Relaxed structures from a DFT study of the Σ9 (114)[1-10] symmetric tilt grain boundary in rock-salt ZrN

They can include metastable forms and reference structures, such as a clean host or a free molecule. Learned potentials proposed many of the starting structures, and made any amorphous part.

One form of the boundary (44 N and 44 Zr atoms), relaxed in r2SCAN:
88
Lattice="3.2427 0 0 0 13.7577 0 0 0 25.316" pbc="T T T"
Zr 0.068 3.178 0.203
N 0.084 10.086 0.287
N 1.693 4.718 0.755
Zr 1.707 11.643 0.78
Zr 0.07 6.223 1.36
N 0.09 13.132 1.435
N 1.699 7.779 1.878
Zr 1.716 0.905 1.987
N 0.074 2.392 2.351
Zr 0.088 9.324 2.453
Zr 1.663 3.898 2.819
N 1.714 10.847 2.935
N 0.053 5.414 3.442
Zr 0.114 12.273 3.654
Zr 1.709 6.942 4.031
N 1.761 0.078 4.081
N 0.084 8.531 4.431
Zr 3.216 4.43 5.425
N 0.022 11.234 5.459
Zr 1.643 9.746 5.593
Zr 2.806 1.08 5.699
N 1.477 2.764 5.77
N 1.535 13.639 6.987
Zr 1.514 6.573 7.145
Zr 3.218 12.031 7.371
N 3.14 5.087 7.574
N 1.579 10.562 7.944
Zr 1.528 3.582 8.027
N 3.156 2.109 8.616
Zr 3.176 9.031 8.565
Zr 1.541 0.621 9.063
N 1.543 7.487 9.19
N 3.172 12.862 9.616
Zr 3.157 5.932 9.67
Zr 1.558 11.312 10.137
N 1.534 4.381 10.217
N 3.174 9.79 10.709
Zr 3.153 2.877 10.808
N 1.537 1.344 11.246
Zr 1.547 8.253 11.255
N 3.164 6.718 11.843
Zr 3.163 13.616 11.843
Zr 1.538 5.182 12.372
N 1.546 12.089 12.353
N 3.159 3.672 12.945
Zr 3.175 10.579 12.861
Zr 1.536 2.115 13.438
N 1.55 9.04 13.413
Zr 3.172 7.535 14.018
N 3.152 0.626 14.093
N 1.544 5.978 14.536
Zr 1.526 12.853 14.645
N 3.168 11.366 15.009
Zr 3.155 4.434 15.111
Zr 1.58 9.86 15.477
N 1.529 2.911 15.593
N 3.189 8.344 16.101
Zr 3.129 1.485 16.313
Zr 1.534 6.816 16.689
N 1.482 13.679 16.739
N 3.159 5.227 17.089
N 3.221 2.524 18.117
Zr 0.026 9.328 18.084
Zr 1.6 4.012 18.251
N 1.766 10.994 18.428
Zr 0.437 12.677 18.357
N 1.708 0.119 19.645
Zr 1.729 7.185 19.803
Zr 0.025 1.727 20.029
N 0.102 8.671 20.232
N 1.663 3.195 20.602
Zr 1.714 10.176 20.685
Zr 0.067 4.726 21.223
N 0.087 11.648 21.274
Zr 1.702 13.137 21.721
N 1.7 6.271 21.848
N 0.07 0.896 22.274
Zr 0.085 7.825 22.328
Zr 1.685 2.445 22.795
N 1.708 9.376 22.875
N 0.069 3.968 23.367
Zr 0.09 10.881 23.466
Zr 1.696 5.505 23.913
N 1.706 12.414 23.904
Zr 0.079 0.142 24.501
N 0.079 7.04 24.501
N 1.697 1.669 25.011
Zr 1.705 8.576 25.03

One form of the boundary (44 N and 44 Zr atoms), relaxed in r2SCAN:
88
Lattice="3.2427 0 0 0 13.7577 0 0 0 25.3161" pbc="T T T"
Zr 3.159 5.182 0.318
N 3.167 12.089 0.337
N 1.543 6.718 0.847
Zr 1.542 13.616 0.847
N 3.158 1.344 1.444
Zr 3.168 8.253 1.435
Zr 1.531 2.877 1.882
N 1.552 9.79 1.981
N 3.155 4.381 2.473
Zr 3.179 11.312 2.553
Zr 1.536 5.932 3.02
N 1.551 12.862 3.074
N 3.164 7.487 3.5
Zr 3.162 0.621 3.627
N 1.534 2.109 4.074
Zr 1.554 9.031 4.125
Zr 3.149 3.582 4.663
N 3.201 10.562 4.746
N 1.519 5.087 5.116
Zr 1.597 12.031 5.319
Zr 3.135 6.573 5.545
N 3.156 13.639 5.703
N 3.098 2.764 6.92
Zr 1.185 1.08 6.99
Zr 0.022 9.746 7.097
N 1.643 11.234 7.231
Zr 1.595 4.43 7.264
N 1.705 8.531 8.259
N 0.14 0.078 8.609
Zr 0.088 6.942 8.659
Zr 1.735 12.273 9.035
N 1.675 5.414 9.247
N 0.092 10.847 9.755
Zr 0.041 3.898 9.871
Zr 1.71 9.324 10.237
N 1.696 2.392 10.339
Zr 0.095 0.905 10.703
N 0.078 7.779 10.812
Zr 1.692 6.223 11.33
N 1.712 13.132 11.255
N 0.071 4.718 11.935
Zr 0.086 11.643 11.91
N 1.705 10.086 12.403
Zr 1.689 3.178 12.487
N 0.075 1.669 12.995
Zr 0.084 8.576 12.976
Zr 1.701 0.142 13.505
N 1.7 7.04 13.505
Zr 0.075 5.505 14.093
N 0.084 12.414 14.102
Zr 1.711 10.881 14.54
N 1.69 3.968 14.639
N 0.087 9.377 15.131
Zr 0.063 2.445 15.211
N 1.692 0.896 15.732
Zr 1.707 7.825 15.678
N 0.078 6.271 16.158
Zr 0.081 13.137 16.285
N 1.708 11.648 16.732
Zr 1.688 4.726 16.783
Zr 0.093 10.176 17.321
N 0.042 3.195 17.404
N 1.724 8.671 17.774
Zr 1.646 1.727 17.977
Zr 0.108 7.185 18.203
N 0.087 0.119 18.361
N 0.145 10.994 19.578
Zr 2.058 12.677 19.648
Zr 3.221 4.012 19.755
N 1.599 2.524 19.889
Zr 1.648 9.328 19.923
N 1.538 5.227 20.917
Zr 3.155 6.816 21.317
N 3.103 13.679 21.267
Zr 1.508 1.485 21.693
N 1.568 8.344 21.906
N 3.15 2.911 22.413
Zr 3.201 9.86 22.529
Zr 1.533 4.434 22.895
N 1.547 11.366 22.997
Zr 3.148 12.853 23.361
N 3.165 5.978 23.47
N 1.531 0.626 23.913
Zr 1.551 7.535 23.988
Zr 3.157 2.115 24.568
N 3.171 9.04 24.593
N 1.538 3.672 25.061
Zr 1.554 10.579 25.145

The cleaved cell (44 N and 44 Zr atoms, net moment 0.2 μB), relaxed in r2SCAN with forces of up to 0.12 eV/Å left:
88
Lattice="3.2427 0 0 0 13.7577 0 0 0 38.316" pbc="T T F"
Zr 3.179 4.224 6.517
N 1.557 2.784 6.903
Zr 3.178 1.344 7.61
Zr 1.558 6.639 8.033
N 1.557 13.557 7.989
N 3.179 5.17 8.514
Zr 3.179 12.132 8.659
N 1.557 10.597 9.049
Zr 1.558 3.666 9.088
N 3.178 2.107 9.648
Zr 3.179 9.103 9.554
N 1.558 7.492 10.103
Zr 1.557 0.593 10.216
Zr 3.179 5.971 10.624
N 3.179 12.825 10.717
N 1.557 4.428 11.252
Zr 1.558 11.294 11.267
N 3.18 9.742 11.712
Zr 3.178 2.872 11.808
Zr 1.56 8.235 12.247
N 1.555 1.359 12.348
N 3.181 6.712 12.827
Zr 3.176 13.592 12.895
Zr 1.558 5.18 13.379
N 1.558 12.094 13.455
N 3.177 3.658 13.93
Zr 3.186 10.554 13.899
N 1.564 9.009 14.426
Zr 1.553 2.128 14.485
Zr 3.187 7.514 15.023
N 3.169 0.613 15.117
N 1.562 5.985 15.554
Zr 1.542 12.838 15.704
Zr 3.178 4.424 16.11
N 3.181 11.342 16.052
Zr 1.587 9.83 16.499
N 1.548 2.914 16.642
N 3.203 8.318 17.107
Zr 3.149 1.492 17.342
Zr 1.564 6.797 17.72
N 1.502 13.675 17.779
N 3.188 5.217 18.089
Zr 0.015 9.314 19.109
N 3.218 2.53 19.156
Zr 1.599 4.013 19.263
Zr 0.421 12.671 19.379
N 1.745 10.983 19.462
N 1.689 0.093 20.674
Zr 1.687 7.161 20.802
Zr 0.011 1.701 21.06
N 0.065 8.655 21.26
N 1.647 3.189 21.622
Zr 1.686 10.164 21.706
Zr 0.043 4.714 22.242
N 0.06 11.622 22.328
Zr 1.677 13.124 22.765
N 1.674 6.269 22.868
N 0.047 0.886 23.283
Zr 0.058 7.817 23.344
Zr 1.664 2.42 23.812
N 1.68 9.362 23.915
N 0.048 3.957 24.362
Zr 0.062 10.876 24.513
Zr 1.674 5.497 24.943
N 1.679 12.386 24.997
Zr 0.054 0.153 25.501
N 0.054 7.037 25.481
N 1.675 1.666 26.047
Zr 1.678 8.554 26.091
Zr 0.052 3.172 26.5
N 0.056 10.112 26.633
N 1.675 4.688 27.095
Zr 1.678 11.637 27.184
Zr 0.054 6.238 27.642
N 0.055 13.163 27.733
N 1.676 7.754 28.211
Zr 1.676 0.931 28.389
N 0.054 2.49 28.676
Zr 0.055 9.268 28.703
Zr 1.675 4.008 29.146
N 1.677 10.796 29.361
N 0.055 5.413 29.865
Zr 0.055 12.471 30.144
Zr 1.676 6.957 30.211
N 1.676 13.739 30.187
N 0.055 8.385 30.859
Zr 1.677 10.012 31.383
N 0.056 11.2 31.799

The cleaved cell (44 N and 44 Zr atoms, net moment 0.6 μB), relaxed in r2SCAN with forces of up to 0.12 eV/Å left:
88
Lattice="3.2427 0 0 0 13.7577 0 0 0 38.316" pbc="T T F"
Zr 1.563 6.548 7.307
N 1.561 13.327 7.408
N 3.183 5.128 7.685
Zr 3.183 12.105 7.784
N 1.562 10.507 8.278
Zr 1.562 3.7 8.399
N 3.183 2.174 8.812
Zr 3.184 9.052 8.776
Zr 1.561 0.67 9.158
N 1.563 7.49 9.312
N 3.183 12.842 9.81
Zr 3.184 5.989 9.867
N 1.561 4.391 10.408
Zr 1.562 11.284 10.465
N 3.185 9.73 10.882
Zr 3.182 2.854 11.045
N 1.56 1.316 11.431
Zr 1.565 8.22 11.44
Zr 3.181 13.588 12.026
N 3.185 6.709 12.064
Zr 1.563 5.152 12.546
N 1.563 12.107 12.627
Zr 3.19 10.556 13.049
N 3.181 3.656 13.168
Zr 1.557 2.104 13.635
N 1.568 9.007 13.626
Zr 3.192 7.499 14.227
N 3.173 0.596 14.271
N 1.566 5.961 14.729
Zr 1.547 12.819 14.848
N 3.186 11.325 15.206
Zr 3.183 4.406 15.317
Zr 1.59 9.82 15.69
N 1.55 2.882 15.784
N 3.208 8.306 16.298
Zr 3.147 1.476 16.525
Zr 1.571 6.783 16.919
N 1.503 13.652 16.933
N 3.195 5.195 17.284
N 3.219 2.506 18.319
Zr 0.013 9.296 18.304
Zr 1.599 4.007 18.483
Zr 0.428 12.651 18.532
N 1.744 10.963 18.617
N 1.673 0.085 19.839
Zr 1.674 7.127 20.001
Zr 0.003 1.699 20.234
N 0.054 8.621 20.447
N 1.638 3.175 20.795
Zr 1.678 10.133 20.882
Zr 0.031 4.683 21.448
N 0.049 11.605 21.489
Zr 1.666 13.108 21.906
N 1.661 6.252 22.048
N 0.037 0.854 22.453
Zr 0.045 7.795 22.547
Zr 1.653 2.412 22.99
N 1.669 9.326 23.097
N 0.036 3.939 23.609
Zr 0.051 10.834 23.661
Zr 1.661 5.473 24.114
N 1.667 12.352 24.129
Zr 0.042 0.119 24.664
N 0.042 6.996 24.713
N 1.662 1.661 25.149
Zr 1.666 8.538 25.278
Zr 0.039 3.149 25.753
N 0.044 10.084 25.777
N 1.662 4.707 26.265
Zr 1.666 11.598 26.334
Zr 0.042 6.219 26.909
N 0.043 13.1 26.888
Zr 1.663 0.874 27.302
N 1.664 7.729 27.439
N 0.042 2.401 27.89
Zr 0.043 9.271 27.883
Zr 1.663 3.959 28.436
N 1.664 10.849 28.539
N 0.042 5.466 29.034
Zr 0.043 12.431 29.19
N 1.664 0.169 29.516
Zr 1.664 7.054 29.558
Zr 0.042 1.705 29.924
N 0.042 8.498 30.075
Zr 1.664 10.107 30.561
N 1.663 3.131 30.652
N 0.043 11.329 30.937
Zr 0.042 4.544 31.009

One form of the boundary (44 N and 44 Zr atoms, net moment 1.5 μB), relaxed in r2SCAN:
88
Lattice="3.2427 0 0 0 13.7577 0 0 0 25.3131" pbc="T T T"
Zr 0.044 3.177 0.21
N 0.058 10.082 0.293
N 1.668 4.719 0.76
Zr 1.682 11.641 0.778
Zr 0.046 6.225 1.365
N 0.065 13.13 1.435
N 1.672 7.772 1.879
Zr 1.69 0.904 1.989
N 0.053 2.388 2.358
Zr 0.054 9.326 2.455
Zr 1.647 3.893 2.824
N 1.687 10.846 2.931
N 0.03 5.418 3.439
Zr 0.09 12.268 3.657
N 1.728 0.077 4.089
Zr 1.668 6.948 4.056
N 0.044 8.537 4.423
Zr 3.224 4.434 5.422
N 0.017 11.228 5.462
Zr 1.636 9.733 5.606
Zr 2.818 1.076 5.686
N 1.496 2.767 5.767
N 1.557 13.639 6.988
Zr 1.558 6.587 7.13
Zr 3.231 12.03 7.371
N 3.178 5.096 7.579
N 1.595 10.564 7.948
Zr 1.555 3.584 8.019
N 3.181 2.115 8.614
Zr 3.2 9.033 8.572
Zr 1.565 0.625 9.06
N 1.571 7.482 9.19
N 3.195 12.865 9.617
Zr 3.187 5.937 9.669
Zr 1.579 11.313 10.142
N 1.563 4.385 10.206
N 3.197 9.792 10.714
Zr 3.18 2.881 10.809
N 1.563 1.342 11.242
Zr 1.573 8.256 11.258
N 3.191 6.719 11.845
Zr 3.187 13.619 11.843
Zr 1.566 5.178 12.365
N 1.57 12.092 12.355
N 3.185 3.676 12.949
Zr 3.199 10.581 12.866
Zr 1.561 2.117 13.435
N 1.574 9.039 13.416
Zr 3.197 7.533 14.022
N 3.178 0.628 14.092
N 1.571 5.986 14.535
Zr 1.552 12.854 14.646
N 3.19 11.37 15.015
Zr 3.188 4.432 15.111
Zr 1.596 9.865 15.48
N 1.556 2.911 15.587
N 3.212 8.34 16.096
Zr 3.152 1.49 16.313
Zr 1.575 6.809 16.713
N 1.515 13.68 16.745
N 3.199 5.221 17.08
N 3.226 2.53 18.118
Zr 0.019 9.323 18.078
Zr 1.607 4.024 18.262
Zr 0.425 12.681 18.342
N 1.747 10.991 18.424
N 1.686 0.119 19.645
Zr 1.684 7.171 19.786
Zr 0.011 1.728 20.027
N 0.064 8.662 20.235
N 1.647 3.193 20.605
Zr 1.688 10.174 20.676
Zr 0.043 4.724 21.229
N 0.062 11.643 21.271
Zr 1.677 13.132 21.717
N 1.671 6.276 21.847
N 0.048 0.893 22.273
Zr 0.056 7.821 22.326
Zr 1.664 2.444 22.799
N 1.68 9.373 22.863
N 0.046 3.965 23.371
Zr 0.063 10.877 23.465
Zr 1.67 5.501 23.914
N 1.68 12.415 23.899
Zr 0.056 0.139 24.5
N 0.051 7.039 24.501
N 1.673 1.665 25.011
Zr 1.677 8.579 25.022

One form of the boundary (44 N and 44 Zr atoms), relaxed in r2SCAN:
88
Lattice="3.2427 0 0 0 13.7577 0 0 0 25.0467" pbc="T T T"
Zr 1.621 9.59 0.012
N 1.621 2.727 0.208
Zr 0 4.283 0.599
N 0 11.104 0.612
N 1.621 5.772 1.174
Zr 1.621 12.64 1.22
Zr 0 7.327 1.666
N 0 0.436 1.782
N 1.621 8.792 2.196
Zr 1.621 1.957 2.396
Zr 0 10.259 2.72
N 0 3.478 2.875
N 1.621 11.841 3.29
Zr 1.621 5.052 3.394
N 0 6.574 3.764
Zr 0 13.359 3.935
N 1.621 1.149 4.478
Zr 1.621 7.797 4.943
N 0 9.439 4.908
Zr 0 2.794 5.291
N 1.621 4.21 5.305
Zr 1.621 10.962 5.257
N 0 12.393 6.001
Zr 1.621 0.119 6.551
N 0 6.986 6.559
Zr 1.621 5.444 7.039
N 0 4.026 7.758
Zr 0 11.155 7.909
N 1.621 9.557 8.245
Zr 1.621 2.56 8.372
Zr 0 8.009 8.57
N 0 0.941 8.686
N 1.621 6.454 9.205
Zr 1.621 13.377 9.571
Zr 0 4.933 9.873
N 0 11.803 10
N 1.621 3.406 10.413
Zr 1.621 10.267 10.503
N 0 8.72 10.887
Zr 0 1.852 11
Zr 1.621 7.224 11.457
N 1.621 0.321 11.665
N 0 5.692 12.006
Zr 0 12.531 12.143
Zr 1.621 4.168 12.535
N 1.621 11.031 12.731
N 0 2.653 13.136
Zr 0 9.475 13.122
Zr 1.621 1.117 13.744
N 1.621 7.986 13.698
Zr 0 6.43 14.189
N 0 13.322 14.305
N 1.621 4.965 14.719
Zr 1.621 11.8 14.92
Zr 0 3.499 15.244
N 0 10.279 15.398
N 1.621 1.917 15.814
Zr 1.621 8.706 15.917
N 0 7.184 16.287
Zr 0 0.398 16.458
N 1.621 12.608 17.001
N 0 4.318 17.431
Zr 1.621 5.961 17.467
Zr 1.621 2.796 17.781
N 1.621 9.548 17.829
Zr 0 10.964 17.815
N 0 1.365 18.524
N 0 6.772 19.082
Zr 1.621 13.638 19.075
Zr 1.621 8.314 19.562
N 0 9.732 20.281
Zr 0 2.603 20.433
N 1.621 4.201 20.769
Zr 1.621 11.198 20.895
Zr 0 5.748 21.094
N 0 12.816 21.21
N 1.621 7.304 21.728
Zr 1.621 0.381 22.094
Zr 0 8.824 22.396
N 0 1.954 22.523
N 1.621 10.351 22.937
Zr 1.621 3.49 23.027
N 0 5.038 23.41
Zr 0 11.905 23.523
Zr 1.621 6.533 23.981
N 1.621 13.437 24.188
N 0 8.066 24.529
Zr 0 1.227 24.666

One form of the boundary (44 N and 44 Zr atoms), relaxed in r2SCAN:
88
Lattice="3.2427 0 0 0 13.7577 0 0 0 26.172" pbc="T T T"
N 0.811 0.771 0.357
Zr 0.811 7.62 0.366
Zr 2.432 2.286 0.907
N 2.432 9.182 0.868
N 0.811 3.82 1.425
Zr 0.811 10.699 1.446
Zr 2.432 5.348 1.915
N 2.432 12.207 1.958
N 0.811 6.859 2.545
Zr 0.811 13.755 2.477
Zr 2.432 8.436 3.042
N 2.432 1.532 3.093
N 0.811 9.953 3.53
Zr 0.811 3.106 3.677
N 2.432 4.611 4.089
Zr 2.432 11.501 4.115
Zr 0.811 6.109 4.587
N 0.811 12.966 4.677
Zr 2.432 0.7 5.16
N 2.432 7.577 5.3
N 0.811 2.111 5.535
Zr 0.811 9.072 5.652
Zr 0.811 2.193 7.569
N 0.811 8.99 7.686
N 2.432 0.698 7.921
Zr 2.432 7.579 8.061
N 0.811 6.087 8.544
Zr 0.811 12.988 8.634
Zr 2.432 4.622 9.106
N 2.432 11.49 9.132
Zr 0.811 9.985 9.544
N 0.811 3.074 9.691
N 2.432 8.411 10.128
Zr 2.432 1.557 10.179
Zr 0.811 6.877 10.744
N 0.811 13.738 10.677
N 2.432 5.328 11.263
Zr 2.432 12.227 11.306
Zr 0.811 3.82 11.775
N 0.811 10.699 11.796
Zr 2.432 9.164 12.314
N 2.432 2.303 12.353
Zr 0.811 0.741 12.855
N 0.811 7.65 12.864
N 2.432 12.986 13.443
Zr 2.432 6.138 13.452
N 0.811 4.576 13.954
Zr 0.811 11.472 13.993
Zr 2.432 3.058 14.532
N 2.432 9.938 14.511
N 0.811 1.551 15.044
Zr 0.811 8.41 15.001
Zr 2.432 0.002 15.563
N 2.432 6.898 15.631
Zr 0.811 5.322 16.128
N 0.811 12.226 16.179
N 2.432 3.805 16.616
Zr 2.432 10.651 16.763
Zr 0.811 2.257 17.201
N 0.811 9.146 17.175
Zr 2.432 7.648 17.673
N 2.432 0.792 17.763
Zr 0.811 13.058 18.246
N 0.811 6.181 18.386
N 2.432 11.647 18.621
Zr 2.432 4.686 18.738
Zr 2.432 11.564 20.655
N 2.432 4.768 20.772
N 0.811 13.06 21.007
Zr 0.811 6.179 21.147
N 2.432 7.671 21.63
Zr 2.432 0.769 21.72
N 0.811 2.267 22.218
Zr 0.811 9.135 22.192
Zr 2.432 3.772 22.63
N 2.432 10.684 22.777
N 0.811 5.347 23.214
Zr 0.811 12.201 23.265
N 2.432 0.02 23.763
Zr 2.432 6.881 23.83
N 0.811 8.429 24.349
Zr 0.811 1.531 24.392
N 2.432 3.059 24.882
Zr 2.432 9.937 24.861
Zr 0.811 4.593 25.4
N 0.811 11.455 25.439
N 2.432 6.107 25.95
Zr 2.432 13.017 25.941

One form of the boundary (90 N and 90 Zr atoms), relaxed in r2SCAN:
180
Lattice="6.4854 0 0 3.2427 13.7577 0 0 0 26.4029" pbc="T T T"
N 0.816 1.06 0.115
N 4.049 1.06 0.126
Zr 4.051 7.923 0.138
Zr 7.303 7.927 0.153
Zr 5.675 2.579 0.636
Zr 2.43 2.593 0.65
N 2.432 9.476 0.659
N 5.676 9.461 0.652
N 4.053 4.101 1.214
N 7.297 4.11 1.19
Zr 4.053 10.981 1.227
Zr 7.295 10.984 1.22
Zr 5.679 5.621 1.746
Zr 2.429 5.661 1.684
N 5.674 12.511 1.731
N 8.919 12.501 1.731
Zr 0.81 0.28 2.231
Zr 4.056 0.273 2.235
N 4.062 7.155 2.337
N 7.288 7.158 2.334
N 2.433 1.811 2.823
N 5.675 1.787 2.842
Zr 2.433 8.7 2.832
Zr 5.673 8.726 2.846
Zr 0.838 3.352 3.413
Zr 4.024 3.357 3.405
N 4.067 10.231 3.39
N 7.284 10.231 3.385
N 2.432 4.906 3.845
N 5.675 4.869 3.857
Zr 8.918 11.77 3.869
Zr 5.675 11.767 4.069
Zr 4.024 6.393 4.405
Zr 7.329 6.395 4.393
N 4.06 13.273 4.389
N 7.289 13.271 4.392
Zr 5.676 0.919 4.897
Zr 2.432 1.049 4.91
N 2.432 7.857 5.048
N 5.675 7.934 5.041
N 0.771 2.494 5.441
N 4.1 2.49 5.439
Zr 4.113 9.403 5.627
Zr 7.234 9.404 5.63
Zr 5.679 3.939 5.897
N 5.676 10.787 5.876
Zr 5.673 7.088 7.426
Zr 0.811 1.899 7.529
Zr 4.052 1.897 7.529
N 4.1 8.62 7.561
N 7.248 8.616 7.559
N 2.43 0.364 7.824
Zr 2.434 7.307 7.813
N 5.675 0.387 7.861
N 4.033 5.825 8.506
N 7.318 5.832 8.513
Zr 4.066 12.676 8.481
Zr 7.282 12.67 8.487
Zr 2.43 4.344 8.983
Zr 5.674 4.3 9.029
N 5.673 11.179 9.042
N 8.917 11.165 9.007
Zr 4.074 9.637 9.411
Zr 7.276 9.632 9.406
N 0.808 2.767 9.59
N 4.054 2.77 9.589
N 2.433 8.098 9.964
Zr 2.434 1.25 10.091
Zr 5.673 1.241 10.089
N 5.671 8.125 10.083
N 4.051 13.416 10.548
N 7.297 13.413 10.533
Zr 4.077 6.611 10.601
Zr 7.269 6.616 10.605
N 2.432 5.049 11.126
N 5.673 5.072 11.171
Zr 5.677 11.912 11.192
Zr 8.914 11.907 11.182
Zr 4.053 3.529 11.676
Zr 7.296 3.533 11.684
N 4.054 10.38 11.656
N 7.293 10.384 11.658
Zr 2.428 8.873 12.2
Zr 5.678 8.896 12.248
N 2.433 2.014 12.254
N 5.671 2.008 12.256
Zr 4.051 0.443 12.738
N 7.292 7.355 12.741
Zr 0.81 0.463 12.76
N 4.054 7.355 12.773
Zr 5.677 5.834 13.34
N 5.68 12.698 13.328
N 8.912 12.698 13.316
Zr 2.425 5.831 13.354
Zr 4.054 11.179 13.838
N 4.052 4.297 13.853
N 7.296 4.282 13.86
Zr 7.298 11.165 13.852
Zr 2.433 2.774 14.422
Zr 5.675 2.777 14.429
N 2.432 9.648 14.391
N 5.675 9.656 14.416
N 4.054 1.247 14.932
N 0.81 1.257 14.932
Zr 4.049 8.137 14.947
Zr 7.299 8.097 14.886
Zr 5.672 13.484 15.437
Zr 8.918 13.477 15.433
N 2.44 6.6 15.535
N 5.666 6.603 15.538
Zr 4.055 5.031 16.048
Zr 7.295 5.058 16.034
N 7.295 11.947 16.025
N 4.053 11.97 16.043
N 2.444 3.526 16.586
N 5.661 3.527 16.591
Zr 5.704 10.401 16.606
Zr 8.89 10.406 16.614
N 7.296 8.852 17.046
Zr 0.81 1.988 17.071
N 4.053 8.889 17.058
Zr 4.053 1.99 17.27
N 2.439 0.486 17.593
N 5.668 0.485 17.591
Zr 2.4 7.363 17.594
Zr 5.704 7.365 17.606
Zr 7.296 12.708 18.112
Zr 4.053 12.839 18.098
N 4.054 5.823 18.243
N 7.296 5.901 18.249
N 5.629 11.267 18.641
N 8.957 11.263 18.642
Zr 2.494 4.354 18.832
Zr 5.615 4.355 18.829
N 4.052 2.971 19.078
Zr 4.049 9.819 19.098
Zr 4.055 6.67 20.628
Zr 5.676 11.861 20.731
Zr 8.917 11.859 20.73
N 2.48 5.142 20.76
N 5.628 5.137 20.763
Zr 7.294 6.451 21.014
N 7.298 13.394 21.026
N 4.053 13.37 21.063
Zr 2.446 1.088 21.689
Zr 5.662 1.082 21.682
N 2.41 7.926 21.715
N 5.695 7.933 21.708
N 0.811 2.593 22.208
N 4.055 2.579 22.243
Zr 7.298 9.414 22.184
Zr 4.055 9.458 22.23
Zr 2.452 4.125 22.607
Zr 5.654 4.121 22.612
N 5.674 10.988 22.79
N 8.92 10.991 22.791
N 7.295 5.659 23.165
N 4.057 5.632 23.284
Zr 4.055 12.516 23.29
Zr 7.294 12.508 23.292
N 2.431 0.345 23.735
N 5.677 0.342 23.75
Zr 2.459 7.142 23.806
Zr 5.651 7.147 23.802
N 7.296 8.709 24.327
Zr 4.051 1.846 24.394
Zr 0.814 1.85 24.383
N 4.056 8.686 24.372
N 2.435 3.374 24.86
N 5.674 3.378 24.858
Zr 2.432 10.225 24.885
Zr 5.676 10.228 24.877
Zr 4.05 4.862 25.45
Zr 7.3 4.884 25.402
N 4.057 11.75 25.458
N 7.295 11.744 25.455
N 2.436 6.403 25.942
Zr 5.677 13.315 25.939
N 5.674 6.402 25.974
Zr 8.918 13.295 25.962

The cleaved cell (44 N and 44 Zr atoms, net moment 0.2 μB), relaxed in r2SCAN with forces of up to 0.12 eV/Å left:
88
Lattice="3.2427 0 0 0 13.7577 0 0 0 38.3131" pbc="T T F"
Zr 3.181 4.222 6.515
N 1.56 2.782 6.902
Zr 3.181 1.342 7.609
Zr 1.56 6.636 8.032
N 1.56 13.555 7.988
N 3.181 5.168 8.512
Zr 3.181 12.13 8.658
N 1.56 10.595 9.049
Zr 1.56 3.664 9.086
N 3.181 2.105 9.646
Zr 3.182 9.101 9.553
N 1.561 7.49 10.102
Zr 1.559 0.591 10.216
Zr 3.182 5.969 10.623
N 3.181 12.823 10.716
N 1.56 4.426 11.251
Zr 1.56 11.292 11.267
N 3.183 9.74 11.71
Zr 3.18 2.869 11.807
Zr 1.562 8.233 12.246
N 1.557 1.357 12.348
N 3.183 6.71 12.826
Zr 3.177 13.59 12.894
Zr 1.56 5.178 13.378
N 1.56 12.093 13.455
N 3.179 3.656 13.929
Zr 3.188 10.552 13.897
N 1.565 9.007 14.424
Zr 1.555 2.126 14.484
Zr 3.189 7.512 15.022
N 3.17 0.611 15.117
N 1.563 5.983 15.552
Zr 1.543 12.836 15.704
Zr 3.179 4.423 16.11
N 3.182 11.34 16.051
Zr 1.588 9.827 16.496
N 1.549 2.912 16.641
N 3.204 8.316 17.107
Zr 3.151 1.491 17.343
Zr 1.566 6.796 17.718
N 1.503 13.675 17.78
N 3.19 5.216 18.089
Zr 0.015 9.317 19.107
N 3.219 2.531 19.155
Zr 1.599 4.014 19.262
Zr 0.418 12.672 19.38
N 1.745 10.985 19.465
N 1.688 0.095 20.675
Zr 1.686 7.162 20.802
Zr 0.009 1.702 21.06
N 0.064 8.658 21.258
N 1.645 3.19 21.623
Zr 1.685 10.167 21.706
Zr 0.042 4.716 22.242
N 0.06 11.624 22.328
Zr 1.676 13.126 22.766
N 1.672 6.27 22.869
N 0.046 0.888 23.283
Zr 0.056 7.818 23.343
Zr 1.662 2.42 23.813
N 1.679 9.364 23.915
N 0.046 3.958 24.362
Zr 0.06 10.877 24.512
Zr 1.672 5.499 24.943
N 1.677 12.388 24.998
Zr 0.052 0.155 25.502
N 0.052 7.039 25.48
N 1.673 1.668 26.048
Zr 1.676 8.556 26.091
Zr 0.049 3.173 26.501
N 0.054 10.114 26.632
N 1.673 4.689 27.096
Zr 1.675 11.639 27.184
Zr 0.052 6.24 27.642
N 0.052 13.164 27.733
N 1.674 7.755 28.211
Zr 1.673 0.933 28.389
N 0.051 2.492 28.677
Zr 0.053 9.27 28.703
Zr 1.672 4.009 29.146
N 1.674 10.798 29.36
N 0.053 5.415 29.865
Zr 0.052 12.473 30.144
Zr 1.674 6.959 30.21
N 1.674 13.741 30.187
N 0.052 8.387 30.86
Zr 1.674 10.014 31.382
N 0.053 11.202 31.799
